Relaxed structures: Cs2ZrF4Br2

A uniaxial stress strained Cs2ZrF4Br2 along [001]. Positive strain is tensile. The atoms and the rest of the lattice relaxed, so that the only stress is the imposed one.

Cs2ZrF4Br2 (P4/mmm), -1% uniaxial strain along [001], relaxed in PBE (doubtful):
{"group": "P4/mmm", "cell": {"a": 4.52, "c": 12.212}, "sites": [["Br", "2f", 0, 0.5, 0], ["Cs", "2h", 0.5, 0.5, 0.2087], ["F", "2e", 0, 0.5, 0.5], ["F", "2g", 0, 0, 0.3378], ["Zr", "1b", 0, 0, 0.5]]}

Cs2ZrF4Br2 (P4/mmm), +1% uniaxial strain along [001], relaxed in PBE (doubtful):
{"group": "P4/mmm", "cell": {"a": 4.517, "c": 12.459}, "sites": [["Br", "2f", 0, 0.5, 0], ["Cs", "2h", 0.5, 0.5, 0.2049], ["F", "2e", 0, 0.5, 0.5], ["F", "2g", 0, 0, 0.3409], ["Zr", "1b", 0, 0, 0.5]]}

Cs2ZrF4Br2 (P4/mmm), +2% uniaxial strain along [001], relaxed in PBE:
{"group": "P4/mmm", "cell": {"a": 4.516, "c": 12.582}, "sites": [["Br", "2f", 0, 0.5, 0], ["Cs", "2h", 0.5, 0.5, 0.203], ["F", "2e", 0, 0.5, 0.5], ["F", "2g", 0, 0, 0.3424], ["Zr", "1b", 0, 0, 0.5]]}

Cs2ZrF4Br2 (P4/mmm), +2% uniaxial strain along [001], other dimensions held, relaxed in PBE:
{"group": "P4/mmm", "cell": {"a": 4.518, "c": 12.582}, "sites": [["Br", "2f", 0, 0.5, 0], ["Cs", "2h", 0.5, 0.5, 0.2029], ["F", "2e", 0, 0.5, 0.5], ["F", "2g", 0, 0, 0.3424], ["Zr", "1b", 0, 0, 0.5]]}
